Relaxed structures from a DFT study of CCCC adsorbed on Al/Co-terminated CoAl(110)

They can include metastable forms and reference structures, such as a clean host or a free molecule. Learned potentials proposed many of the starting structures, and made any amorphous part.

A slab (Al32C4Co32), relaxed in rev-vdW-DF2 with the first 32 atoms held:
68
Lattice="9.8332 0 0 -3.2777 9.2708 0 0 0 22.5" pbc="T T F"
Al 0 0 6
Co 2.458 0 6
Al 4.917 0 6
Co 7.375 0 6
Co -0.819 2.318 6
Al 1.639 2.318 6
Co 4.097 2.318 6
Al 6.555 2.318 6
Al -1.639 4.635 6
Co 0.819 4.635 6
Al 3.278 4.635 6
Co 5.736 4.635 6
Co -2.458 6.953 6
Al 0 6.953 6
Co 2.458 6.953 6
Al 4.917 6.953 6
Co 0.819 1.159 8.007
Al 3.278 1.159 8.007
Co 5.736 1.159 8.007
Al 8.194 1.159 8.007
Al 0 3.477 8.007
Co 2.458 3.477 8.007
Al 4.917 3.477 8.007
Co 7.375 3.477 8.007
Co -0.819 5.794 8.007
Al 1.639 5.794 8.007
Co 4.097 5.794 8.007
Al 6.555 5.794 8.007
Al -1.639 8.112 8.007
Co 0.819 8.112 8.007
Al 3.278 8.112 8.007
Co 5.736 8.112 8.007
Al 0.004 0.004 10.023
Co -0.819 2.318 9.991
Al 1.664 2.301 10.001
Co 4.097 2.318 9.988
Al 6.531 2.335 10.001
Co 0.824 4.647 9.978
Al 3.293 4.648 9.986
Co 5.75 4.64 10.028
Al 8.191 4.632 10.023
Co 2.458 6.953 10.004
Co -0.833 9.267 10.028
Al 1.623 9.258 9.986
Co 4.093 9.26 9.978
Al -0.003 6.938 10.061
Co -2.458 6.953 10.057
Al 4.92 6.968 10.061
Co 5.65 1.113 11.895
Al 7.991 1.2 11.941
Al 0.204 3.436 11.941
Co 2.545 3.523 11.895
Co 0.856 1.105 12.033
Co 7.339 3.531 12.033
Co 4.061 5.765 11.955
Co 0.856 8.141 11.955
Co -0.926 5.644 12.109
Al 1.613 5.81 12.147
Al 3.304 8.096 12.147
Co 5.844 8.263 12.109
Al 3.264 1.177 12.156
Al 4.931 3.459 12.156
Al 6.46 5.867 12.163
Al -1.543 8.039 12.163
C 9.338 0.395 13.319
C -1.142 4.242 13.32
C -0.498 1.694 13.607
C 8.695 2.942 13.607

A slab (Al32C4Co32), relaxed in rev-vdW-DF2 with the first 32 atoms held:
68
Lattice="9.8332 0 0 -3.2777 9.2708 0 0 0 22.5" pbc="T T F"
Al 0 0 6
Co 2.458 0 6
Al 4.917 0 6
Co 7.375 0 6
Co -0.819 2.318 6
Al 1.639 2.318 6
Co 4.097 2.318 6
Al 6.555 2.318 6
Al -1.639 4.635 6
Co 0.819 4.635 6
Al 3.278 4.635 6
Co 5.736 4.635 6
Co -2.458 6.953 6
Al 0 6.953 6
Co 2.458 6.953 6
Al 4.917 6.953 6
Co 0.819 1.159 8.007
Al 3.278 1.159 8.007
Co 5.736 1.159 8.007
Al 8.194 1.159 8.007
Al 0 3.477 8.007
Co 2.458 3.477 8.007
Al 4.917 3.477 8.007
Co 7.375 3.477 8.007
Co -0.819 5.794 8.007
Al 1.639 5.794 8.007
Co 4.097 5.794 8.007
Al 6.555 5.794 8.007
Al -1.639 8.112 8.007
Co 0.819 8.112 8.007
Al 3.278 8.112 8.007
Co 5.736 8.112 8.007
Al 0.008 0.006 10.026
Co 2.449 0.007 10.03
Co -0.803 2.307 10.049
Al 1.636 2.308 10.026
Co 4.084 2.335 10.009
Al 6.554 2.317 9.999
Al -1.639 4.637 9.999
Co 0.841 4.617 10.01
Al 3.288 4.641 10.002
Co 5.738 4.634 9.998
Al 0.004 6.948 9.999
Co 2.465 6.949 9.993
Al 4.915 6.942 10.002
Co 7.354 6.96 10.009
Al 1.646 9.268 9.999
Co 4.122 9.256 10.01
Co 5.753 1.141 11.907
Co 7.397 3.461 11.924
Co -0.797 5.785 11.907
Co 4.116 5.781 11.921
Co 0.85 8.09 11.932
Co 2.496 3.438 12.014
Co 5.785 8.09 12.014
Co 0.936 1.077 12.142
Al 3.389 1.114 12.121
Al 8.114 1.17 12.124
Al 4.966 3.449 12.132
Al -0.037 3.549 12.125
Al 1.64 5.796 12.107
Al 6.598 5.757 12.132
Al -1.559 8.022 12.121
Al 3.276 8.11 12.107
C 1.632 2.794 13.435
C 6.103 9.119 13.435
C 0.057 0.886 14.05
C 0.82 1.97 14.049
